Relaxed structures from a DFT study of the reaction O-SiH(NMe2)2* + H2O → O-SiH(NMe2)(OH)* + HNMe2 (co-reactant's ligand exchange; following O-H* + SiH(NMe2)3 → O-SiH(NMe2)2* + HNMe2; the grafted Si is bonded to one O of the surface) on α-cristobalite SiO2(101) with 4.9 single silanols per nm²

They can include metastable forms and reference structures, such as a clean host or a free molecule. Learned potentials proposed many of the starting structures, and made any amorphous part.

A slab (C2H23NO65Si33), relaxed in r2SCAN+rVV10 with the first 40 atoms held:
124
Lattice="12.8567 0 0 -2.0524 12.6918 0 0 0 25" pbc="T T F"
H 7.08 2.814 6
H 3.353 5.987 6
H -0.375 9.16 6
H 8.755 12.333 6
H 1.73 0.184 6.474
H 10.859 3.357 6.474
H 7.132 6.53 6.474
H 3.405 9.703 6.474
O 5.86 1.102 7.332
O 2.133 4.275 7.332
O 11.262 7.448 7.332
O 7.535 10.621 7.332
Si 6.589 2.542 7.355
Si 2.862 5.715 7.355
Si -0.866 8.888 7.355
Si 8.264 12.061 7.355
Si 2.254 0.294 7.843
O 9.266 0.518 7.774
Si 11.383 3.467 7.843
O 5.539 3.691 7.774
Si 7.656 6.64 7.843
O 1.812 6.864 7.774
Si 3.929 9.813 7.843
O 10.942 10.037 7.774
O 0 2.816 7.898
O 9.129 5.989 7.898
O 5.402 9.162 7.898
O 1.675 12.335 7.898
Si 5.232 0.017 8.345
O 2.383 1.84 8.29
Si 1.505 3.19 8.345
O 11.512 5.013 8.29
Si 10.634 6.363 8.345
O 7.785 8.186 8.29
Si 6.907 9.536 8.345
O 4.058 11.358 8.29
O 7.806 2.577 8.414
O 4.078 5.75 8.414
O 0.351 8.923 8.414
O 9.48 12.096 8.414
Si 9.11 1.722 8.845
O 10.408 2.68 8.862
Si 5.378 4.892 8.856
O 6.679 5.849 8.863
Si 1.648 8.066 8.853
O 2.955 9.016 8.866
Si 10.774 11.237 8.85
O -0.774 12.187 8.866
O 5.277 0.624 9.84
O 1.545 3.824 9.828
O 10.669 7.016 9.817
O 6.904 10.155 9.836
O 8.946 1.145 10.34
O 10.515 10.669 10.338
O 5.197 4.327 10.361
O 1.435 7.497 10.351
O 0.13 2.123 11.232
O 9.176 5.368 11.202
Si 4.617 0.37 11.289
Si 0.893 3.551 11.274
Si 9.99 6.766 11.251
O 5.478 8.537 11.346
Si 6.278 9.948 11.306
O 1.765 11.656 11.262
O 3.604 1.59 11.602
O -0.142 4.742 11.618
O 8.985 7.975 11.598
O 5.293 11.177 11.654
Si 9.443 1.401 11.858
Si 5.674 4.523 11.898
Si 1.911 7.678 11.886
O -0.33 10.182 11.947
Si 11.06 10.834 11.852
O 10.897 0.761 12.127
O 7.153 3.924 12.139
O 3.385 7.055 12.092
O 9.574 2.973 12.201
Si 8.7 4.321 12.348
O 5.768 6.088 12.296
O 2.035 9.231 12.313
O -1.647 12.391 12.262
O 5.759 0.39 12.438
Si 12.454 1.091 12.371
O 2.051 3.563 12.406
O 11.148 6.74 12.38
Si 4.911 7.451 12.408
O 7.465 9.969 12.402
Si 1.175 10.604 12.352
Si -0.393 5.876 12.747
O 8.362 0.689 12.813
Si 3.377 2.702 12.757
O 4.638 3.714 12.843
O 0.876 6.874 12.837
Si 8.764 9.081 12.763
O 10.051 10.057 12.85
Si 5.095 12.321 12.785
O -0.17 1.775 13.834
O 8.938 4.998 13.813
O 1.245 11.288 13.816
O 4.989 8.073 13.92
H 9.848 4.963 14.141
H 0.73 1.709 14.181
O 3.063 1.96 14.174
O -0.757 5.163 14.167
O 8.412 8.348 14.172
O 5.047 11.662 14.246
H 3.456 1.087 14.309
H -0.384 4.291 14.331
H 8.74 7.452 14.302
H 5.878 8.226 14.268
H 1.833 10.826 14.447
H 3.57 9.252 14.906
O 3.178 10.043 15.308
H 6.763 1.314 15.455
Si 4.248 11.26 15.598
H 5.191 1.977 15.911
N 3.301 12.581 16.107
C 5.941 1.221 16.166
H 5.282 10.78 16.54
H 3.452 0.442 16.807
H 1.773 11.412 16.957
C 2.193 12.414 17.036
H 6.327 1.455 17.168
H 2.5 12.581 18.078

A slab (C2H23NO65Si33), relaxed in r2SCAN+rVV10 with the first 40 atoms held:
124
Lattice="12.8567 0 0 -2.0524 12.6918 0 0 0 25" pbc="T T F"
H 7.08 2.814 6
H 3.353 5.987 6
H -0.375 9.16 6
H 8.755 12.333 6
H 1.73 0.184 6.474
H 10.859 3.357 6.474
H 7.132 6.53 6.474
H 3.405 9.703 6.474
O 5.86 1.102 7.332
O 2.133 4.275 7.332
O 11.262 7.448 7.332
O 7.535 10.621 7.332
Si 6.589 2.542 7.355
Si 2.862 5.715 7.355
Si -0.866 8.888 7.355
Si 8.264 12.061 7.355
Si 2.254 0.295 7.843
O 9.267 0.518 7.774
Si 11.383 3.467 7.843
O 5.539 3.691 7.774
Si 7.656 6.64 7.843
O 1.812 6.864 7.774
Si 3.929 9.813 7.843
O 10.941 10.037 7.774
O 0 2.816 7.898
O 9.129 5.989 7.898
O 5.402 9.162 7.898
O 1.675 12.335 7.898
Si 5.232 0.017 8.345
O 2.383 1.84 8.29
Si 1.505 3.19 8.345
O 11.512 5.013 8.29
Si 10.634 6.363 8.345
O 7.785 8.186 8.29
Si 6.907 9.536 8.345
O 4.058 11.358 8.29
O 7.806 2.577 8.414
O 4.078 5.75 8.414
O 0.351 8.923 8.414
O 9.481 12.096 8.414
Si 9.11 1.723 8.845
Si 1.642 8.063 8.846
O 10.408 2.681 8.861
Si 5.377 4.89 8.854
O 6.677 5.851 8.863
O 2.954 9.01 8.868
Si 10.783 11.237 8.853
O -0.773 12.195 8.864
O 5.275 0.635 9.834
O 1.561 3.846 9.815
O 10.647 7.032 9.817
O 6.881 10.131 9.848
O 8.962 1.144 10.343
O 5.211 4.285 10.344
O 1.35 7.484 10.321
O 10.615 10.667 10.358
O 0.173 2.126 11.202
O 9.212 5.384 11.234
Si 4.658 0.375 11.297
Si 0.919 3.561 11.259
Si 10.026 6.78 11.28
O 1.885 11.621 11.313
Si 6.316 9.959 11.35
O 5.547 8.55 11.511
O 3.598 1.55 11.627
O -0.136 4.726 11.615
O 9.026 7.976 11.702
O 5.327 11.187 11.706
Si 9.494 1.406 11.85
O 3.427 6.938 11.787
Si 1.961 7.604 11.812
Si 5.71 4.486 11.874
Si -1.686 10.862 11.871
O 10.95 0.761 12.103
O 7.193 3.886 12.101
O -0.218 10.229 12.058
O 9.629 2.978 12.185
O 5.809 6.05 12.248
Si 8.728 4.309 12.349
O 2.133 9.148 12.259
O -1.571 12.424 12.262
O 5.83 0.471 12.411
Si 12.502 1.109 12.353
O 2.085 3.582 12.381
O 11.221 6.761 12.371
Si 4.87 7.361 12.389
O 7.562 10.063 12.379
Si 1.331 10.543 12.399
Si 3.392 2.702 12.747
Si -0.341 5.868 12.745
O 8.437 0.692 12.832
O 4.68 3.674 12.828
O 0.966 6.818 12.824
Si 8.836 9.159 12.788
Si 5.134 12.371 12.794
O 10.146 10.096 12.863
O -0.135 1.811 13.81
O 8.931 4.959 13.83
O 4.625 7.751 13.923
O 1.525 11.158 13.886
H 0.772 1.782 14.145
O 3.032 1.997 14.176
H 9.84 4.951 14.161
O -0.711 5.165 14.169
H 3.408 1.123 14.328
H -0.378 4.271 14.309
O 8.475 8.568 14.268
O 4.978 11.783 14.276
H 8.636 7.633 14.43
H 5.196 8.351 14.44
H 2.247 10.814 14.458
H 6.805 9.502 15.207
O 5.864 9.517 15.437
Si 5.022 10.913 15.632
H 3.531 8.4 15.986
N 3.393 10.502 16.025
H 2.982 12.553 16.335
H 1.938 9.038 16.387
C 3.013 9.183 16.533
H 1.604 11.474 16.574
C 2.681 11.578 16.727
H 5.655 11.75 16.67
H 3.225 9.079 17.604
H 2.881 11.567 17.805
